Relaxed structures from a DFT study of an O vacancy near the interface of orthorhombic Hf0.5Zr0.5O2(100) on amorphous SiO2

They can include metastable forms and reference structures, such as a clean host or a free molecule. Learned potentials proposed many of the starting structures, and made any amorphous part.

A periodic cell (Hf25O173Si37Zr25), relaxed in r2SCAN:
260
Lattice="11.3069 0 0 0.0483 11.343 0 0 0 25.8547" pbc="T T T"
O 11.15 10.294 0.016
O 2.771 6.041 0.149
O 6.743 1.077 0.158
O 9.31 1.893 0.272
O 0.273 6.775 0.305
O 4.74 7.809 0.275
O 7.161 8.826 0.271
O 2.427 10.845 0.314
O 4.83 4.113 0.435
Zr 2.44 1.874 0.941
Zr 9.11 4.131 0.934
Hf 1.073 4.982 0.859
Zr 4.562 5.913 1.175
Zr 11.304 8.614 1.153
Hf 3.624 9.507 1.327
Zr 6.861 10.72 1.272
Hf 10.481 0.63 1.429
Hf 5.911 2.795 1.365
Hf 8.207 7.41 1.386
O 8.816 10.743 1.72
O 4.268 1.56 1.772
O 10.914 3.694 1.814
O 6.535 6.214 1.825
O 1.91 8.461 1.793
O 7.715 3.331 2.421
O 2.052 3.455 2.418
O 0.971 1.108 2.456
O 9.925 7.94 2.535
O 5.365 10.128 2.463
O 8.874 5.638 2.572
O 6.518 1.045 2.741
O 3.324 5.623 2.692
O 11.062 10.251 2.672
O 4.157 7.993 2.755
O 0.732 6.149 2.918
O 7.502 8.681 2.977
O 3.04 10.737 3.013
O 9.809 1.625 3.107
O 5.33 3.923 3.072
Zr 0.289 2.887 3.6
Zr 7.04 5.126 3.63
Zr 2.413 7.326 3.619
Zr 4.671 0.572 3.666
Zr 9.289 9.71 3.711
Hf 7.98 1.844 4.017
Hf 3.458 4.097 4.018
Hf 10.312 6.319 3.992
Hf 5.684 8.596 4.011
Hf 1.259 10.917 3.99
O 3.488 1.996 4.449
O 10.347 4.26 4.497
O 5.848 6.544 4.488
O 1.272 8.821 4.478
O 8.107 11.118 4.518
O 0.518 1.312 5.028
O 9.592 8.112 5.045
O 5.075 10.364 5.049
O 7.318 3.582 5.067
O 2.766 5.838 5.128
O 1.697 3.579 5.227
O 8.491 5.851 5.214
O 6.181 1.321 5.316
O 3.981 8.097 5.317
O 10.742 10.405 5.262
O 4.691 4.268 5.729
O 0.204 6.543 5.697
O 6.99 8.838 5.696
O 2.485 11.097 5.711
O 9.178 2.033 5.76
Zr 2.32 1.825 6.293
Zr 9.121 4.11 6.296
Zr 4.588 6.361 6.309
Zr 0.095 8.648 6.267
Zr 6.874 10.917 6.298
Hf 10.382 0.654 6.613
Hf 8.148 7.438 6.595
Hf 3.667 9.7 6.628
Hf 5.878 2.906 6.67
Hf 1.378 5.155 6.657
O 6.452 6.252 7.116
O 1.939 8.575 7.131
O 4.159 1.75 7.179
O 10.968 3.989 7.157
O 8.701 10.849 7.169
O 0.841 1.146 7.598
O 9.914 7.973 7.64
O 7.645 3.456 7.729
O 3.157 5.674 7.708
O 5.428 10.252 7.671
O 8.802 5.71 7.847
O 11.053 10.236 7.827
O 2.011 3.409 7.94
O 4.288 8.004 7.894
O 6.553 1.179 7.972
O 0.763 6.283 8.342
O 7.535 8.575 8.339
O 9.783 1.768 8.426
O 5.253 3.971 8.426
O 3.08 10.839 8.383
Zr 6.96 5.245 8.927
Zr 2.516 7.455 8.899
Zr 9.235 9.758 8.894
Zr 4.768 0.664 8.971
Zr 0.193 2.908 8.958
Hf 1.231 10.845 9.15
Hf 10.226 6.448 9.191
Hf 5.719 8.727 9.303
Hf 7.951 1.953 9.359
Hf 3.436 4.065 9.36
O 5.707 6.629 9.692
O 1.213 8.788 9.654
O 10.32 4.379 9.825
O 3.545 1.991 9.993
O 8.296 11.297 9.973
O 0.653 1.236 10.108
O 9.62 8.181 10.243
O 2.736 5.849 10.271
O 5.167 10.487 10.267
O 7.314 3.727 10.423
O 8.425 6.004 10.412
O 10.727 10.408 10.374
O 6.201 1.481 10.631
O 1.615 3.568 10.636
O 3.905 8.232 10.564
O 11.325 6.571 11.028
O 7.035 8.973 10.956
O 4.672 4.322 11.058
O 2.265 10.851 11.131
O 9.178 2.228 11.152
Zr 2.195 1.57 11.524
Zr 9.055 4.306 11.51
Zr 4.465 6.432 11.467
Zr 0.153 8.695 11.466
Hf 10.007 0.433 11.682
Zr 6.757 10.985 11.694
Hf 1.242 5.287 11.868
Hf 8.253 7.585 11.852
Hf 5.916 3.069 12.118
O 6.401 6.408 12.167
O 1.85 8.249 12.3
Hf 3.372 9.537 12.328
O 10.878 4.008 12.528
O 0.286 1.496 12.609
O 8.481 11.133 12.609
O 3.019 5.824 12.852
O 9.905 8.21 12.898
O 3.487 0.986 12.975
O 8.792 5.833 13.013
O 10.987 10.357 12.968
O 6.1 1.289 13.144
O 5.195 10.401 13.111
O 7.458 3.834 13.238
O 4.63 7.772 13.202
O 1.903 3.286 13.283
Si 0.29 2.881 13.422
O 7.309 8.318 13.547
O 4.54 3.43 13.584
Si 6.122 7.271 13.586
Si 4.814 0.519 13.799
O 0.806 5.868 13.792
Si 10.348 9.302 14.042
Si 7.819 5.175 14.162
O 2.717 9.879 14.191
Si 2.286 6.132 14.343
Si 3.172 3.516 14.399
O 6.497 6.049 14.629
O 0.321 8.727 14.828
O 11.033 2.661 14.869
O 2.895 4.891 15.193
O 2.555 7.452 15.206
Si 1.891 8.935 15.193
O 9.214 9.611 15.154
O 4.782 0.683 15.423
O 2.869 2.348 15.484
O 8.691 4.974 15.501
O 0.354 0.253 15.983
Si 11.057 1.73 16.191
Si 4.112 1.837 16.381
O 9.52 7.341 16.44
O 5.057 3.166 16.548
O 9.503 1.547 16.59
Si 9.214 8.928 16.644
Si 9.418 5.755 16.734
O 1.803 9.534 16.714
O 10.812 4.984 17.035
Si 0.555 10.463 17.163
O 0.549 2.591 17.299
O 7.504 3.072 17.308
O 7.791 9.122 17.449
O 10.461 9.648 17.414
Si 8.695 2.151 17.849
Si 6.051 3.585 17.757
O 3.687 1.395 17.885
Si 11.096 3.778 18.098
O 8.657 5.57 18.132
O 6.117 5.159 18.16
O 0.868 11.282 18.523
O 8.062 0.926 18.672
O 9.743 3.071 18.69
Si 7.07 8.895 18.92
Si 7.358 5.8 19.031
O 5.584 2.742 19.054
O 5.452 9.011 19.201
O 0.704 4.291 19.294
O 7.332 7.369 19.341
Si 4.272 1.847 19.35
O 1.263 6.876 19.669
O 7.761 9.96 19.921
Si 8.428 0.06 19.982
Si 0.299 10.919 19.994
O 4.727 0.53 20.143
O 10.051 11.229 20.086
O 0.525 9.346 20.154
Si 1.133 5.407 20.349
O 3.313 2.668 20.38
O 7.49 5.036 20.44
O 3.058 8.714 20.411
Si 1.534 8.188 20.593
Si 4.664 8.759 20.625
O 2.583 5.079 20.957
O 0.97 0.451 21.127
O 5.069 4.423 21.179
O 7.968 0.902 21.258
Si 3.574 3.916 21.422
O 5.129 7.413 21.395
O 0.089 5.473 21.59
Si 4.683 0.142 21.719
Si 6.571 4.631 21.706
O 5.052 9.915 21.698
O 1.093 7.819 22.109
O 7.157 3.25 22.284
O 3.249 0.402 22.358
Si 7.216 1.656 22.436
Si 1.681 0.656 22.544
O 5.742 1.014 22.574
O 6.515 5.786 22.844
Si 0.426 6.497 22.813
Si 5.393 6.968 22.94
O 3.436 3.614 23.012
O 1.4 2.137 23.137
O 4.076 6.491 23.718
O 10.374 6.753 23.656
O 1.198 10.93 23.655
O 8.092 1.405 23.781
O 1.561 5.947 23.809
O 6.029 8.22 23.797
Si 2.526 2.842 24.108
Si 2.67 7.013 24.56
O 3.31 1.717 24.958
Si 10.144 6.455 25.242
Si 1.116 11.105 25.242
Si 7.93 1.919 25.277
Si 5.756 8.74 25.281
O 1.878 3.568 25.462
O 10.647 4.789 25.48
O 7.426 3.417 25.639
O 5.168 10.198 25.7
O 0.61 1.233 25.791
O 8.611 5.91 25.81
O 9.644 8.013 25.837

A periodic cell (Hf25O173Si37Zr25), relaxed in r2SCAN:
260
Lattice="11.3069 0 0 0.0483 11.343 0 0 0 25.8547" pbc="T T T"
O 11.094 10.228 0.005
O 2.424 10.392 0.037
O 9.711 7.956 0.082
O 6.8 1.008 0.228
O 9.39 1.867 0.192
O 0.478 6.85 0.182
O 4.604 7.724 0.173
O 4.929 4.106 0.296
O 7.141 8.688 0.273
Zr 9.148 4.119 0.868
Zr 2.402 1.863 1.112
Hf 1.106 5.066 1.076
Zr 4.588 5.828 1.188
Zr 11.303 8.576 1.224
Hf 5.93 2.78 1.341
Zr 6.885 10.578 1.336
Hf 10.489 0.625 1.42
Hf 3.639 9.457 1.368
Hf 8.196 7.306 1.501
O 6.508 6.2 1.73
O 8.86 10.805 1.709
O 4.264 1.597 1.794
O 10.999 3.653 1.78
O 1.948 8.377 1.794
O 7.663 3.321 2.407
O 9.032 5.476 2.432
O 3.018 5.608 2.419
O 0.95 1.108 2.48
O 2.049 3.394 2.499
O 5.3 10.12 2.489
O 9.909 7.981 2.608
O 4.197 7.892 2.74
O 11.089 10.262 2.665
O 6.488 1.027 2.776
O 5.204 4.125 2.892
O 0.608 6.181 2.867
O 7.474 8.992 2.856
O 2.982 10.78 2.91
O 9.788 1.644 3.091
Zr 0.21 2.897 3.646
Zr 7.104 5.23 3.581
Zr 2.397 7.337 3.619
Zr 4.673 0.545 3.691
Zr 9.289 9.778 3.694
Hf 7.946 1.877 4.018
Hf 3.446 4.106 3.967
Hf 10.143 6.37 3.997
Hf 5.756 8.507 4.004
Hf 1.252 10.927 4.009
O 3.51 2.029 4.441
O 10.32 4.26 4.516
O 5.74 6.492 4.505
O 1.272 8.839 4.455
O 8.127 11.163 4.564
O 0.511 1.312 5.038
O 2.766 5.814 5.025
O 5.088 10.338 5.047
O 7.288 3.591 5.08
O 9.535 8.175 5.085
O 1.675 3.581 5.236
O 6.153 1.318 5.328
O 8.509 5.817 5.286
O 3.931 8.099 5.291
O 10.761 10.419 5.263
O 4.646 4.24 5.713
O 0.197 6.575 5.652
O 6.969 8.818 5.693
O 2.532 11.12 5.671
O 9.179 2.038 5.754
Zr 2.321 1.848 6.285
Zr 9.096 4.086 6.32
Zr 4.578 6.348 6.275
Zr 0.073 8.645 6.255
Zr 6.864 10.918 6.291
Hf 10.368 0.655 6.616
Hf 1.334 5.168 6.616
Hf 8.139 7.437 6.606
Hf 3.674 9.69 6.607
Hf 5.862 2.922 6.653
O 6.433 6.247 7.12
O 1.921 8.597 7.119
O 4.146 1.758 7.19
O 10.959 4.008 7.168
O 8.688 10.851 7.184
O 0.836 1.146 7.589
O 7.62 3.454 7.75
O 3.104 5.689 7.655
O 9.907 7.971 7.652
O 5.42 10.251 7.675
O 11.038 10.238 7.827
O 1.997 3.411 7.943
O 8.778 5.712 7.876
O 4.276 8.008 7.888
O 6.539 1.177 7.982
O 0.738 6.295 8.324
O 7.521 8.578 8.347
O 9.769 1.782 8.426
O 5.227 3.997 8.417
O 3.071 10.844 8.371
Zr 6.939 5.251 8.925
Zr 2.498 7.451 8.866
Zr 9.225 9.761 8.894
Zr 4.75 0.66 8.963
Zr 0.183 2.914 8.955
Hf 1.224 10.848 9.133
Hf 10.212 6.451 9.191
Hf 3.418 4.063 9.346
Hf 5.701 8.732 9.301
Hf 7.932 1.956 9.361
O 5.693 6.64 9.701
O 1.211 8.791 9.65
O 10.312 4.384 9.834
O 3.54 1.996 10
O 8.299 11.304 9.993
O 0.648 1.236 10.1
O 2.728 5.849 10.253
O 9.605 8.183 10.251
O 5.151 10.489 10.278
O 7.292 3.728 10.429
O 8.409 6.007 10.427
O 10.722 10.411 10.366
O 1.6 3.57 10.642
O 3.889 8.233 10.567
O 6.193 1.478 10.655
O 11.324 6.58 11.021
O 7.019 8.979 10.969
O 4.653 4.32 11.065
O 2.264 10.856 11.127
O 9.166 2.237 11.152
Zr 0.147 8.7 11.447
Zr 2.182 1.569 11.518
Zr 9.037 4.309 11.507
Zr 4.455 6.431 11.459
Hf 9.98 0.435 11.666
Zr 6.737 10.986 11.711
Hf 1.23 5.291 11.859
Hf 8.24 7.589 11.852
Hf 5.891 3.063 12.119
O 6.389 6.408 12.173
O 1.833 8.261 12.314
Hf 3.364 9.534 12.31
O 10.864 4.023 12.526
O 0.266 1.504 12.6
O 8.466 11.143 12.622
O 3.002 5.832 12.848
O 9.902 8.21 12.893
O 3.458 1.006 12.997
O 8.779 5.834 13.025
O 10.985 10.365 12.95
O 5.166 10.408 13.126
O 6.068 1.292 13.18
O 7.435 3.831 13.236
O 4.615 7.773 13.204
O 1.886 3.293 13.292
Si 0.273 2.888 13.407
O 4.526 3.44 13.606
Si 6.108 7.273 13.587
O 7.296 8.319 13.557
Si 4.776 0.52 13.82
O 0.79 5.88 13.789
Si 10.348 9.313 14.016
Si 7.793 5.17 14.151
O 2.712 9.893 14.19
Si 2.269 6.147 14.335
Si 3.151 3.529 14.403
O 6.482 6.052 14.636
O 0.307 8.753 14.839
O 11.013 2.676 14.858
O 9.213 9.629 15.128
O 2.878 4.909 15.195
O 2.534 7.463 15.212
Si 1.883 8.953 15.184
O 4.716 0.667 15.458
O 2.842 2.38 15.515
O 8.657 4.937 15.499
O 0.302 0.265 15.979
Si 11.041 1.757 16.179
Si 4.063 1.832 16.412
O 9.494 7.329 16.408
O 9.49 1.624 16.615
O 5.07 3.11 16.585
Si 9.212 8.922 16.595
Si 9.395 5.745 16.7
O 1.787 9.562 16.712
O 10.804 5.004 17.016
Si 0.518 10.466 17.143
O 0.562 2.609 17.28
O 7.785 9.13 17.384
O 10.441 9.629 17.409
O 7.479 3.042 17.496
Si 6.004 3.571 17.814
O 3.604 1.455 17.945
Si 8.743 2.17 17.932
Si 11.132 3.81 18.072
O 6.064 5.167 18.121
O 8.634 5.546 18.102
O 0.793 11.299 18.509
O 8.21 0.896 18.75
O 9.807 3.109 18.736
Si 7.125 8.895 18.862
Si 7.321 5.792 18.969
O 5.45 2.827 19.15
O 0.801 4.366 19.216
O 5.52 9.096 19.155
O 7.321 7.357 19.275
Si 4.185 1.862 19.423
O 1.49 6.938 19.67
O 7.896 9.878 19.886
Si 0.355 10.929 20.015
Si 8.552 11.337 20.047
O 4.632 0.52 20.17
O 0.649 9.365 20.183
Si 1.167 5.478 20.29
O 10.118 11.2 20.295
O 7.395 4.996 20.369
O 3.194 8.796 20.504
O 3.279 2.624 20.598
Si 1.681 8.238 20.632
Si 4.81 8.833 20.605
O 1.12 0.491 21.064
O 2.538 5.051 21.057
O 7.886 0.77 21.296
O 5.316 7.453 21.293
O 11.308 5.65 21.408
Si 3.528 3.916 21.55
O 5.05 4.33 21.452
Si 6.631 4.58 21.718
O 5.267 9.958 21.685
Si 4.712 0.137 21.75
O 1.222 7.833 22.147
O 7.294 3.222 22.242
O 3.285 0.192 22.46
Si 1.734 0.582 22.539
Si 7.223 1.627 22.455
O 5.675 1.153 22.557
Si 0.382 6.548 22.719
O 6.649 5.791 22.799
Si 5.537 6.971 22.821
O 1.567 2.111 23.088
O 3.266 3.932 23.338
O 4.104 6.408 23.346
O 1.476 5.718 23.557
O 1.068 10.919 23.586
O 10.423 6.799 23.659
O 8.061 1.324 23.795
O 5.983 8.174 23.794
Si 2.966 5.564 24.068
Si 2.458 2.716 24.307
O 3.349 1.649 25.052
Si 1.091 10.948 25.204
Si 7.95 1.842 25.305
Si 10.22 6.473 25.274
Si 5.731 8.647 25.316
O 7.445 3.349 25.611
O 1.79 3.462 25.59
O 10.745 4.859 25.554
O 2.923 5.703 25.645
O 8.651 5.894 25.739
O 5.196 10.121 25.74
O 0.747 1.085 25.816

A periodic cell (Hf25O173Si37Zr25, charge +2), relaxed in r2SCAN:
260
Lattice="11.3069 0 0 0.0483 11.343 0 0 0 25.8547" pbc="T T T"
O 9.636 7.983 0.02
O 11.157 10.208 0.045
O 2.895 5.825 0.092
O 6.754 0.975 0.187
O 9.305 1.866 0.276
O 0.342 6.773 0.315
O 6.893 8.596 0.305
O 2.414 10.794 0.26
O 4.825 4.007 0.382
Zr 2.395 1.85 0.94
Zr 9.065 4.106 0.894
Hf 1.029 4.93 0.943
Zr 11.256 8.56 1.249
Hf 5.905 2.684 1.33
Zr 6.832 10.6 1.314
Hf 10.448 0.575 1.425
Zr 4.602 5.653 1.384
Hf 8.173 7.353 1.366
Hf 3.56 9.612 1.437
O 8.785 10.684 1.676
O 4.217 1.518 1.786
O 10.86 3.702 1.818
O 6.507 6.177 1.766
O 1.913 8.462 1.751
O 7.644 3.314 2.401
O 1.98 3.408 2.403
O 0.925 1.062 2.46
O 8.824 5.614 2.541
O 5.311 10.144 2.525
O 4.202 7.907 2.585
O 9.84 7.911 2.57
O 6.474 1.029 2.74
O 3.113 5.578 2.665
O 11.002 10.217 2.697
O 5.213 4.07 2.929
O 0.661 6.196 2.907
O 7.436 8.711 2.902
O 2.981 10.723 3.048
O 9.766 1.596 3.085
Zr 0.22 2.848 3.616
Zr 7.04 5.102 3.647
Zr 2.412 7.341 3.609
Zr 4.656 0.579 3.725
Zr 9.235 9.68 3.744
Hf 7.949 1.819 4.019
Hf 10.268 6.304 4.016
Hf 5.65 8.58 4.008
Hf 1.18 10.905 4.033
Hf 3.371 4.087 4.058
O 5.806 6.525 4.429
O 1.217 8.79 4.448
O 3.457 2.011 4.45
O 10.292 4.235 4.478
O 8.053 11.103 4.498
O 0.461 1.302 5.047
O 7.255 3.56 5.034
O 2.716 5.839 5.118
O 9.541 8.095 5.057
O 5.029 10.349 5.069
O 1.639 3.568 5.219
O 8.442 5.828 5.198
O 3.923 8.089 5.23
O 6.133 1.304 5.305
O 10.706 10.387 5.273
O 6.954 8.816 5.65
O 9.131 2.014 5.749
O 4.654 4.26 5.69
O 0.144 6.518 5.701
O 2.44 11.093 5.708
Zr 2.274 1.818 6.322
Zr 9.083 4.09 6.312
Zr 4.545 6.357 6.303
Zr 0.055 8.627 6.292
Zr 6.83 10.904 6.317
Hf 10.335 0.645 6.648
Hf 8.105 7.424 6.609
Hf 3.624 9.694 6.636
Hf 5.829 2.894 6.684
Hf 1.334 5.151 6.676
O 10.926 3.978 7.149
O 6.407 6.227 7.085
O 1.911 8.548 7.099
O 8.665 10.828 7.146
O 4.113 1.74 7.17
O 0.811 1.137 7.625
O 9.881 7.957 7.636
O 7.605 3.442 7.711
O 3.131 5.665 7.692
O 5.393 10.239 7.674
O 8.761 5.699 7.832
O 4.262 7.99 7.85
O 11.018 10.23 7.836
O 1.969 3.408 7.933
O 6.505 1.177 7.955
O 0.738 6.281 8.334
O 7.493 8.56 8.304
O 9.744 1.759 8.412
O 5.215 3.956 8.41
O 3.039 10.82 8.369
Zr 6.929 5.229 8.931
Zr 2.497 7.446 8.902
Zr 9.188 9.752 8.909
Zr 4.735 0.651 8.99
Zr 0.162 2.901 8.98
Hf 10.196 6.438 9.191
Hf 1.196 10.852 9.174
Hf 5.689 8.717 9.308
Hf 7.913 1.937 9.369
Hf 3.405 4.049 9.377
O 1.196 8.794 9.633
O 5.683 6.618 9.674
O 10.291 4.374 9.805
O 8.209 11.278 9.91
O 3.491 1.974 9.972
O 0.581 1.236 10.158
O 9.598 8.173 10.226
O 2.719 5.843 10.265
O 5.126 10.476 10.272
O 7.291 3.721 10.419
O 8.401 5.995 10.396
O 10.684 10.409 10.374
O 3.889 8.214 10.538
O 6.163 1.477 10.634
O 1.59 3.57 10.628
O 7.021 8.966 10.919
O 11.305 6.569 11.01
O 9.165 2.218 11.131
O 4.648 4.302 11.056
O 2.241 10.864 11.135
Zr 9.04 4.3 11.507
Zr 4.453 6.417 11.472
Zr 0.137 8.691 11.456
Zr 2.174 1.583 11.55
Hf 10.057 0.459 11.706
Zr 6.747 10.981 11.691
Hf 8.241 7.582 11.841
Hf 1.232 5.306 11.879
Hf 5.914 3.075 12.156
O 6.387 6.389 12.162
O 1.839 8.239 12.271
Hf 3.361 9.53 12.317
O 10.878 4.022 12.511
O 8.488 11.138 12.554
O 0.284 1.527 12.689
O 3.007 5.849 12.857
O 9.897 8.219 12.875
O 3.499 1.035 12.96
O 8.801 5.843 12.983
O 11 10.357 12.953
O 5.174 10.411 13.094
O 6.103 1.29 13.159
O 7.488 3.839 13.245
O 4.63 7.769 13.194
O 1.927 3.33 13.266
Si 0.309 2.944 13.455
O 7.294 8.328 13.509
O 4.562 3.475 13.61
Si 6.123 7.262 13.582
Si 4.804 0.522 13.799
O 0.798 5.891 13.795
Si 10.338 9.31 14.022
Si 7.869 5.186 14.168
O 2.696 9.899 14.157
Si 3.181 3.556 14.411
Si 2.276 6.17 14.355
O 6.546 6.061 14.634
O 0.307 8.752 14.822
O 11.127 2.849 14.937
O 9.185 9.62 15.106
O 2.897 4.931 15.2
O 2.534 7.496 15.214
Si 1.871 8.984 15.193
O 4.742 0.663 15.421
O 2.871 2.381 15.484
O 8.8 5.008 15.47
O 0.402 0.415 15.935
Si 11.142 1.895 16.245
Si 4.095 1.826 16.385
O 9.6 7.391 16.442
O 9.584 1.697 16.619
O 5.084 3.115 16.557
Si 9.233 8.97 16.609
Si 9.478 5.806 16.729
O 1.776 9.649 16.686
Si 0.534 10.607 17.102
O 10.864 5.086 17.168
O 10.438 9.791 17.34
O 0.613 2.734 17.393
O 7.518 3.056 17.404
O 7.805 9.098 17.414
Si 6.042 3.547 17.787
O 3.651 1.39 17.89
Si 8.767 2.196 17.913
O 8.603 5.596 18.045
Si 11.129 3.877 18.237
O 6.063 5.131 18.155
O 0.717 0.164 18.44
O 8.234 0.897 18.699
O 9.772 3.139 18.779
Si 7.117 8.87 18.889
Si 7.331 5.777 18.972
O 5.551 2.713 19.086
O 5.506 9.05 19.178
O 7.308 7.336 19.337
Si 4.247 1.8 19.361
O 0.643 4.369 19.528
O 1.387 6.888 19.709
O 0.706 9.386 19.708
O 7.861 9.897 19.888
Si 0.366 10.942 19.897
Si 8.575 11.335 19.996
O 4.675 0.458 20.131
O 10.136 11.138 20.241
O 7.519 4.933 20.334
O 3.339 2.59 20.471
Si 1.365 5.457 20.453
Si 1.593 8.305 20.452
O 3.146 8.759 20.455
Si 4.755 8.79 20.606
O 2.897 5.093 20.764
O 1.14 0.295 21.085
O 7.992 0.795 21.267
O 5.216 7.401 21.328
O 5.21 4.218 21.425
Si 3.657 3.863 21.453
Si 4.729 0.131 21.718
Si 6.755 4.538 21.688
O 5.178 9.914 21.711
O 0.681 5.615 21.93
O 0.918 8.21 21.934
O 7.432 3.212 22.295
Si 7.293 1.613 22.422
O 3.323 0.304 22.463
Si 1.738 0.531 22.544
O 5.756 1.107 22.509
O 6.799 5.811 22.715
Si 5.629 6.918 22.805
Si 0.662 6.93 22.882
O 3.229 3.704 23.022
O 1.382 1.999 23.134
O 4.364 6.248 23.598
O 10.592 6.858 23.717
O 6.051 8.21 23.727
O 1.201 10.819 23.655
O 8.087 1.272 23.802
O 1.917 7.103 23.931
Si 2.437 2.796 24.103
Si 3.267 6.724 24.672
O 3.284 1.733 24.973
Si 5.598 8.722 25.171
Si 1.074 11.052 25.23
Si 7.926 1.824 25.279
Si 10.202 6.456 25.251
O 1.77 3.539 25.448
O 10.669 4.799 25.492
O 7.396 3.326 25.614
O 4.203 7.86 25.564
O 0.575 1.174 25.784
O 8.628 5.886 25.751
O 5.114 10.155 25.752
